Relaxed structures from a DFT study of interstitial Mg at the Frank partial of interstitial type in Si (Fd-3m)

They can include metastable forms and reference structures, such as a clean host or a free molecule. Learned potentials proposed many of the starting structures, and made any amorphous part.

The defect in the dipole's cell (MgSi624, charge +1, net moment 1 μB), relaxed in r2SCAN:
625
Lattice="20.0514 -20.3168 -0.0005 20.2121 20.3168 -0.0013 0 0 15.3992" pbc="T T T"
Si 25.366 -12.395 0.017
Si 25.382 -10.051 0.045
Si 18.665 -9.749 0.026
Si 14.131 -9.142 0.023
Si 20.913 -9.004 0.036
Si 29.984 6.651 0.03
Si 18.808 9.018 0.032
Si 25.589 9.199 0.015
Si 21.055 9.77 0.017
Si 14.33 10.049 0.046
Si 14.342 12.393 0.009
Si 27.667 -9.523 0.08
Si 27.664 -7.139 0.083
Si 14.143 -6.754 0.053
Si 20.936 -6.653 0.066
Si 29.927 -6.558 0.083
Si 23.216 -5.967 0.074
Si 16.38 -5.889 0.067
Si 29.943 -4.155 0.108
Si 23.262 -3.59 0.101
Si 16.392 -3.511 0.109
Si 25.552 -2.879 0.114
Si 11.803 -2.805 0.123
Si 18.672 -2.735 0.106
Si 21.011 0.375 0.134
Si 21.06 2.747 0.102
Si 27.928 2.874 0.146
Si 23.345 3.526 0.089
Si 16.462 3.6 0.124
Si 29.957 4.287 0.058
Si 23.346 5.911 0.058
Si 16.506 5.975 0.086
Si 9.784 6.555 0.12
Si 18.785 6.667 0.067
Si 25.572 6.809 0.055
Si 12.049 7.134 0.102
Si 12.046 9.516 0.076
Si 25.561 -0.455 0.208
Si 18.729 -0.364 0.16
Si 14.175 2.889 0.154
Si 9.763 4.16 0.172
Si 14.177 0.471 0.268
Si 11.915 -0.293 0.425
Si 27.819 0.346 0.411
Si 8.291 -1.333 1.481
Si 6.003 -1.133 1.611
Si 5.944 1.127 1.668
Si 33.707 1.161 1.69
Si 31.425 1.38 1.71
Si 22.072 18.35 1.744
Si 19.718 -19.147 1.784
Si 35.882 -1.951 1.795
Si 33.79 -1.101 1.763
Si 3.833 1.955 1.759
Si 37.777 1.982 1.785
Si 22.13 16.009 1.845
Si 19.921 19.158 1.767
Si 24.122 -16.064 1.88
Si 17.58 -15.992 1.879
Si 19.772 -15.202 1.881
Si 26.449 -13.256 1.94
Si 13.1 -13.185 1.906
Si 19.766 -12.87 1.915
Si 15.283 -12.216 1.915
Si 22 -12.144 1.925
Si 15.286 -9.859 1.943
Si 10.816 -9.546 1.92
Si 10.861 -7.172 1.905
Si 6.385 -4.755 1.854
Si 33.341 -4.743 1.894
Si 35.633 -4.25 1.876
Si 8.503 -3.625 1.851
Si 31.208 3.692 1.916
Si 6.367 4.736 1.901
Si 33.331 4.807 1.893
Si 22.204 9.031 1.945
Si 28.888 9.64 1.931
Si 24.427 9.899 1.935
Si 17.712 12.152 1.914
Si 24.434 12.256 1.897
Si 19.945 12.882 1.9
Si 13.262 13.248 1.935
Si 26.614 13.238 1.882
Si 19.937 15.215 1.861
Si 28.748 -10.448 2.008
Si 22.02 -9.809 1.958
Si 24.296 -9.185 1.972
Si 17.515 -9.01 1.954
Si 31.011 -7.504 1.993
Si 24.316 -6.822 1.996
Si 17.528 -6.649 1.986
Si 26.596 -6.207 2.011
Si 12.984 -6.017 1.981
Si 19.791 -5.879 1.994
Si 26.631 -3.798 2.031
Si 12.972 -3.584 2.038
Si 19.821 -3.516 2.026
Si 22.11 -2.787 2.028
Si 15.234 -2.732 2.041
Si 17.609 2.797 2.049
Si 24.48 2.753 2.032
Si 19.9 3.528 2.025
Si 26.731 3.639 2.044
Si 19.928 5.891 1.995
Si 26.726 6.077 1.986
Si 13.12 6.195 2.027
Si 22.19 6.668 1.979
Si 15.399 6.819 2.008
Si 28.833 7.271 1.953
Si 8.702 7.489 2.029
Si 15.421 9.182 1.971
Si 17.694 9.816 1.953
Si 10.964 10.433 2.001
Si 28.908 -3.153 2.07
Si 22.129 -0.411 2.072
Si 17.58 0.421 2.093
Si 24.393 0.354 2.099
Si 10.798 3.153 2.13
Si 13.08 3.791 2.069
Si 15.311 -0.339 2.161
Si 28.824 -0.707 2.38
Si 10.874 0.718 2.425
Si 8.822 -0.064 3.341
Si 30.824 0.04 3.483
Si 5.019 -1.921 3.557
Si 32.534 -1.596 3.642
Si 7.146 1.596 3.586
Si 20.74 -18.345 3.71
Si 2.86 -1.159 3.665
Si 36.867 -1.142 3.716
Si 2.828 1.153 3.682
Si 36.787 1.17 3.719
Si 34.627 1.945 3.656
Si 18.946 18.352 3.715
Si 20.841 -16.004 3.799
Si 23.057 -15.267 3.81
Si 16.48 -15.222 3.804
Si 23.086 -12.953 3.846
Si 16.442 -12.9 3.835
Si 18.655 -12.096 3.842
Si 11.965 -10.215 3.841
Si 7.572 -7.676 3.818
Si 9.71 -6.521 3.818
Si 5.18 -4.208 3.769
Si 9.728 -4.135 3.799
Si 32.261 -3.889 3.816
Si 7.448 3.878 3.822
Si 34.523 4.24 3.809
Si 30 6.579 3.846
Si 32.134 7.738 3.829
Si 27.737 10.282 3.849
Si 21.056 12.11 3.83
Si 23.266 12.923 3.819
Si 16.626 12.951 3.839
Si 23.226 15.245 3.778
Si 16.652 15.265 3.801
Si 18.866 16.009 3.785
Si 25.365 -12.4 3.866
Si 25.379 -10.058 3.894
Si 18.657 -9.756 3.874
Si 27.664 -9.535 3.929
Si 14.126 -9.153 3.869
Si 20.905 -9.012 3.885
Si 27.66 -7.154 3.929
Si 14.14 -6.762 3.9
Si 20.926 -6.662 3.915
Si 29.926 -6.585 3.928
Si 23.204 -5.979 3.923
Si 16.375 -5.894 3.915
Si 29.947 -4.187 3.947
Si 23.319 3.535 3.949
Si 29.975 4.183 3.851
Si 23.335 5.916 3.913
Si 16.507 5.975 3.937
Si 18.787 6.666 3.919
Si 25.563 6.805 3.903
Si 12.052 7.122 3.946
Si 18.808 9.018 3.883
Si 25.584 9.197 3.865
Si 12.053 9.497 3.914
Si 21.056 9.768 3.869
Si 14.334 10.042 3.893
Si 14.351 12.384 3.856
Si 23.24 -3.603 3.951
Si 16.386 -3.516 3.958
Si 25.524 -2.898 3.96
Si 11.802 -2.804 3.972
Si 18.664 -2.738 3.955
Si 18.708 -0.366 4.011
Si 20.98 0.377 3.99
Si 21.043 2.75 3.958
Si 27.899 2.836 3.963
Si 14.176 2.891 4.005
Si 16.466 3.601 3.974
Si 9.762 4.157 4.02
Si 9.785 6.551 3.968
Si 25.481 -0.476 4.053
Si 14.177 0.472 4.114
Si 27.72 0.307 4.16
Si 11.915 -0.292 4.272
Si 8.291 -1.332 5.329
Si 6.003 -1.133 5.458
Si 5.945 1.127 5.517
Si 31.278 1.301 5.474
Si 19.736 -19.149 5.639
Si 35.846 -1.951 5.626
Si 33.735 -1.123 5.565
Si 33.593 1.137 5.55
Si 3.833 1.953 5.606
Si 37.8 1.98 5.643
Si 22.081 18.35 5.611
Si 19.933 19.158 5.643
Si 24.122 -16.066 5.731
Si 17.573 -15.994 5.72
Si 19.766 -15.204 5.726
Si 13.089 -13.198 5.75
Si 6.383 -4.753 5.706
Si 33.345 -4.758 5.736
Si 35.633 -4.254 5.722
Si 8.503 -3.624 5.701
Si 31.198 3.632 5.747
Si 33.312 4.789 5.735
Si 26.612 13.24 5.735
Si 19.939 15.213 5.715
Si 22.131 16.009 5.698
Si 26.446 -13.262 5.789
Si 19.762 -12.873 5.761
Si 15.273 -12.225 5.761
Si 21.996 -12.149 5.773
Si 15.28 -9.867 5.79
Si 22.014 -9.815 5.806
Si 10.816 -9.556 5.761
Si 24.29 -9.196 5.82
Si 17.509 -9.016 5.802
Si 31.024 -7.561 5.813
Si 10.86 -7.179 5.75
Si 24.306 -6.834 5.844
Si 17.521 -6.655 5.835
Si 12.983 -6.022 5.828
Si 19.783 -5.886 5.843
Si 6.366 4.732 5.751
Si 19.927 5.892 5.85
Si 26.729 6.062 5.826
Si 22.191 6.666 5.84
Si 28.848 7.233 5.771
Si 22.203 9.03 5.801
Si 15.42 9.18 5.823
Si 28.893 9.612 5.763
Si 17.694 9.813 5.806
Si 24.429 9.892 5.79
Si 10.97 10.393 5.837
Si 17.713 12.149 5.769
Si 24.435 12.251 5.751
Si 19.945 12.881 5.753
Si 13.266 13.234 5.777
Si 28.747 -10.461 5.856
Si 26.588 -6.23 5.856
Si 26.613 -3.823 5.869
Si 12.97 -3.587 5.886
Si 19.808 -3.523 5.876
Si 28.898 -3.211 5.894
Si 22.093 -2.796 5.878
Si 15.231 -2.734 5.891
Si 22.092 -0.419 5.922
Si 24.345 0.347 5.944
Si 17.564 0.422 5.945
Si 24.468 2.745 5.88
Si 17.607 2.797 5.905
Si 19.899 3.529 5.887
Si 26.723 3.623 5.87
Si 13.079 3.793 5.921
Si 13.118 6.198 5.881
Si 15.399 6.818 5.859
Si 8.699 7.48 5.878
Si 15.301 -0.339 6.011
Si 10.798 3.153 5.98
Si 28.792 -0.739 6.066
Si 10.877 0.718 6.275
Si 8.823 -0.064 7.19
Si 5.032 -1.92 7.41
Si 30.78 -0.081 7.378
Si 7.148 1.597 7.435
Si 32.556 -1.629 7.48
Si 2.877 -1.156 7.521
Si 2.838 1.155 7.535
Si 36.768 1.169 7.548
Si 34.605 1.94 7.475
Si 20.752 -18.344 7.562
Si 20.835 -16.003 7.647
Si 16.481 -15.222 7.646
Si 5.18 -4.207 7.621
Si 9.729 -4.137 7.647
Si 36.806 -1.145 7.568
Si 34.527 4.238 7.642
Si 23.226 15.245 7.629
Si 18.861 16.01 7.635
Si 18.901 18.355 7.568
Si 23.052 -15.269 7.659
Si 23.081 -12.958 7.695
Si 16.441 -12.9 7.68
Si 25.36 -12.409 7.714
Si 18.653 -12.098 7.689
Si 11.965 -10.21 7.686
Si 25.372 -10.07 7.742
Si 18.654 -9.759 7.723
Si 14.127 -9.151 7.717
Si 20.902 -9.017 7.734
Si 14.139 -6.762 7.749
Si 29.94 -6.683 7.738
Si 9.711 -6.525 7.664
Si 29.96 -4.332 7.719
Si 32.259 -3.921 7.656
Si 7.449 3.879 7.673
Si 29.995 4.191 7.688
Si 30.007 6.584 7.683
Si 32.138 7.746 7.673
Si 18.806 9.018 7.736
Si 25.594 9.181 7.719
Si 21.053 9.77 7.721
Si 14.332 10.042 7.746
Si 27.747 10.265 7.687
Si 21.056 12.111 7.683
Si 14.346 12.383 7.709
Si 27.789 12.629 7.66
Si 23.266 12.924 7.67
Si 16.62 12.953 7.691
Si 16.649 15.268 7.652
Si 27.656 -9.552 7.776
Si 27.655 -7.179 7.774
Si 20.92 -6.667 7.764
Si 23.198 -5.99 7.772
Si 16.374 -5.895 7.765
Si 23.226 -3.615 7.798
Si 16.383 -3.517 7.809
Si 25.512 -2.924 7.799
Si 11.803 -2.805 7.822
Si 18.66 -2.741 7.807
Si 27.66 0.291 7.845
Si 20.955 0.374 7.84
Si 21.054 2.746 7.817
Si 27.92 2.843 7.785
Si 23.347 3.521 7.818
Si 16.461 3.601 7.827
Si 23.347 5.905 7.77
Si 16.505 5.976 7.789
Si 9.784 6.552 7.82
Si 18.784 6.667 7.772
Si 25.582 6.781 7.758
Si 12.05 7.128 7.803
Si 12.049 9.506 7.777
Si 25.422 -0.502 7.886
Si 18.691 -0.368 7.861
Si 14.173 2.892 7.856
Si 9.763 4.158 7.872
Si 14.178 0.473 7.969
Si 11.916 -0.292 8.125
Si 29.291 -1.098 9.069
Si 8.298 -1.333 9.18
Si 6.011 -1.132 9.311
Si 31.352 1.387 9.279
Si 33.671 -1.113 9.448
Si 5.95 1.128 9.369
Si 33.637 1.15 9.391
Si 19.73 -19.146 9.479
Si 8.505 -3.626 9.55
Si 35.795 -1.942 9.499
Si 3.839 1.956 9.459
Si 37.793 1.983 9.474
Si 22.129 16.01 9.547
Si 22.077 18.351 9.452
Si 19.928 19.159 9.479
Si 24.122 -16.063 9.581
Si 17.567 -15.991 9.568
Si 19.762 -15.204 9.576
Si 26.447 -13.258 9.641
Si 13.103 -13.173 9.594
Si 19.759 -12.874 9.611
Si 15.285 -12.213 9.608
Si 21.994 -12.152 9.623
Si 15.285 -9.857 9.639
Si 10.82 -9.551 9.61
Si 10.861 -7.176 9.599
Si 6.387 -4.758 9.553
Si 33.34 -4.761 9.585
Si 35.626 -4.251 9.573
Si 28.911 -3.385 9.612
Si 31.232 3.697 9.598
Si 6.366 4.735 9.602
Si 33.34 4.821 9.57
Si 28.868 7.234 9.622
Si 22.205 9.03 9.648
Si 28.897 9.614 9.611
Si 24.431 9.893 9.634
Si 17.71 12.152 9.62
Si 24.437 12.251 9.596
Si 19.943 12.883 9.603
Si 13.259 13.234 9.633
Si 26.617 13.234 9.58
Si 19.936 15.215 9.565
Si 28.745 -10.454 9.71
Si 22.01 -9.82 9.656
Si 24.286 -9.205 9.669
Si 17.513 -9.012 9.652
Si 31.009 -7.525 9.698
Si 24.3 -6.847 9.692
Si 17.523 -6.653 9.685
Si 26.581 -6.248 9.701
Si 12.985 -6.019 9.677
Si 19.784 -5.887 9.694
Si 26.599 -3.851 9.708
Si 12.971 -3.585 9.737
Si 19.81 -3.526 9.726
Si 22.095 -2.804 9.731
Si 15.233 -2.732 9.743
Si 19.897 3.527 9.735
Si 19.928 5.891 9.699
Si 26.755 6.049 9.694
Si 13.117 6.199 9.734
Si 22.191 6.667 9.685
Si 15.397 6.821 9.711
Si 8.7 7.485 9.73
Si 15.418 9.183 9.676
Si 17.692 9.816 9.657
Si 10.963 10.419 9.706
Si 22.072 -0.426 9.759
Si 24.322 0.297 9.821
Si 17.575 0.421 9.806
Si 24.506 2.705 9.753
Si 17.606 2.796 9.754
Si 10.798 3.154 9.832
Si 26.802 3.579 9.751
Si 13.078 3.794 9.773
Si 15.308 -0.339 9.867
Si 10.877 0.719 10.127
Mg 27.612 0.464 10.609
Si 30.537 -0.155 10.812
Si 8.825 -0.064 11.043
Si 5.029 -1.922 11.257
Si 32.401 -1.592 11.337
Si 7.148 1.597 11.289
Si 34.646 1.972 11.298
Si 20.747 -18.341 11.406
Si 2.872 -1.157 11.365
Si 36.828 -1.137 11.401
Si 2.834 1.155 11.382
Si 36.795 1.178 11.395
Si 18.915 18.356 11.408
Si 20.836 -16 11.495
Si 23.053 -15.265 11.509
Si 16.481 -15.214 11.499
Si 23.084 -12.952 11.546
Si 16.444 -12.891 11.533
Si 18.656 -12.095 11.54
Si 11.98 -10.177 11.539
Si 9.713 -6.527 11.516
Si 5.182 -4.21 11.468
Si 9.73 -4.138 11.497
Si 32.255 -3.902 11.5
Si 7.449 3.88 11.524
Si 34.52 4.263 11.499
Si 32.181 7.791 11.53
Si 27.749 10.266 11.536
Si 21.056 12.111 11.53
Si 27.791 12.629 11.509
Si 23.267 12.923 11.516
Si 16.618 12.958 11.542
Si 23.227 15.245 11.476
Si 16.641 15.273 11.504
Si 18.857 16.012 11.485
Si 25.364 -12.399 11.566
Si 25.378 -10.056 11.595
Si 18.656 -9.756 11.574
Si 27.664 -9.532 11.631
Si 14.141 -9.134 11.569
Si 20.903 -9.018 11.585
Si 27.656 -7.151 11.633
Si 14.146 -6.749 11.6
Si 20.921 -6.671 11.615
Si 29.919 -6.576 11.628
Si 23.198 -5.997 11.621
Si 16.382 -5.887 11.616
Si 29.941 -4.175 11.627
Si 23.241 -3.631 11.645
Si 25.518 -2.936 11.643
Si 30.143 4.331 11.586
Si 23.346 5.908 11.61
Si 16.505 5.976 11.638
Si 18.784 6.667 11.62
Si 30.055 6.678 11.552
Si 25.578 6.791 11.603
Si 18.807 9.018 11.584
Si 25.594 9.187 11.559
Si 12.046 9.511 11.632
Si 21.055 9.77 11.568
Si 14.329 10.048 11.599
Si 14.342 12.391 11.565
Si 16.391 -3.51 11.66
Si 11.803 -2.805 11.673
Si 18.67 -2.736 11.66
Si 25.523 -0.55 11.683
Si 18.719 -0.365 11.723
Si 20.997 0.373 11.708
Si 21.056 2.745 11.659
Si 14.174 2.891 11.706
Si 23.341 3.526 11.652
Si 16.462 3.601 11.676
Si 9.762 4.16 11.722
Si 9.784 6.554 11.671
Si 12.049 7.132 11.655
Si 14.178 0.472 11.82
Si 28.131 3.048 11.762
Si 11.915 -0.293 11.976
Si 29.436 1 12.497
Si 8.295 -1.333 13.029
Si 6.007 -1.133 13.159
Si 33.648 -1.094 13.24
Si 5.943 1.128 13.218
Si 33.646 1.166 13.174
Si 19.737 -19.145 13.33
Si 35.778 -1.927 13.3
Si 3.831 1.956 13.308
Si 37.804 1.986 13.328
Si 22.079 18.35 13.3
Si 19.932 19.16 13.324
Si 24.122 -16.063 13.43
Si 17.571 -15.987 13.418
Si 19.766 -15.199 13.425
Si 6.387 -4.758 13.401
Si 33.327 -4.734 13.447
Si 35.617 -4.236 13.421
Si 8.505 -3.626 13.399
Si 24.437 12.251 13.444
Si 26.617 13.234 13.429
Si 19.936 15.215 13.412
Si 22.13 16.009 13.395
Si 26.448 -13.256 13.491
Si 13.134 -13.109 13.465
Si 19.766 -12.867 13.462
Si 15.311 -12.178 13.469
Si 22.001 -12.141 13.474
Si 15.3 -9.832 13.495
Si 22.023 -9.805 13.507
Si 10.821 -9.548 13.466
Si 24.3 -9.18 13.522
Si 17.526 -8.996 13.505
Si 31.004 -7.501 13.547
Si 10.862 -7.173 13.453
Si 24.323 -6.814 13.545
Si 17.535 -6.638 13.537
Si 12.986 -6.017 13.529
Si 19.797 -5.873 13.545
Si 31.438 1.641 13.519
Si 6.366 4.737 13.452
Si 33.415 4.905 13.466
Si 19.929 5.891 13.545
Si 26.739 6.08 13.537
Si 22.192 6.667 13.531
Si 28.857 7.256 13.482
Si 22.206 9.03 13.495
Si 15.418 9.183 13.525
Si 28.894 9.629 13.468
Si 17.692 9.816 13.505
Si 24.432 9.893 13.481
Si 17.711 12.152 13.467
Si 19.943 12.883 13.451
Si 13.254 13.255 13.484
Si 28.747 -10.448 13.561
Si 26.608 -6.19 13.56
Si 26.648 -3.773 13.572
Si 12.972 -3.584 13.588
Si 19.831 -3.51 13.577
Si 28.937 -3.124 13.6
Si 22.124 -2.788 13.576
Si 15.234 -2.732 13.592
Si 22.183 -0.409 13.619
Si 24.478 0.337 13.619
Si 24.515 2.739 13.565
Si 17.609 2.796 13.601
Si 19.9 3.527 13.579
Si 26.764 3.646 13.612
Si 13.077 3.794 13.622
Si 31.288 3.916 13.584
Si 13.117 6.2 13.583
Si 15.397 6.821 13.56
Si 8.701 7.49 13.58
Si 10.961 10.435 13.554
Si 15.309 -0.339 13.715
Si 17.576 0.421 13.652
Si 10.797 3.153 13.681
Si 10.874 0.718 13.976
Si 29.033 -0.687 14.104
Si 8.821 -0.064 14.892
Si 5.029 -1.922 15.106
Si 7.146 1.597 15.136
Si 34.626 1.951 15.143
Si 32.613 -1.583 15.243
Si 2.873 -1.157 15.214
Si 36.805 -1.14 15.231
Si 30.982 0.09 15.196
Si 2.83 1.155 15.235
Si 36.783 1.176 15.237
Si 18.899 18.358 15.242
Si 20.741 -18.342 15.263
Si 20.836 -16 15.346
Si 5.181 -4.21 15.317
Si 9.729 -4.136 15.348
Si 23.227 15.244 15.325
Si 16.643 15.276 15.346
Si 18.858 16.013 15.331
Si 23.054 -15.264 15.358
Si 16.503 -15.215 15.361
Si 23.087 -12.95 15.396
Si 16.453 -12.892 15.389
Si 18.663 -12.09 15.394
Si 11.966 -10.195 15.397
Si 9.712 -6.524 15.368
Si 32.259 -3.869 15.375
Si 7.449 3.88 15.373
Si 34.554 4.246 15.373
Si 32.142 7.764 15.391
Si 27.746 10.274 15.394
Si 21.057 12.111 15.378
Si 27.788 12.635 15.362
Si 23.268 12.923 15.365
Si 16.618 12.96 15.386
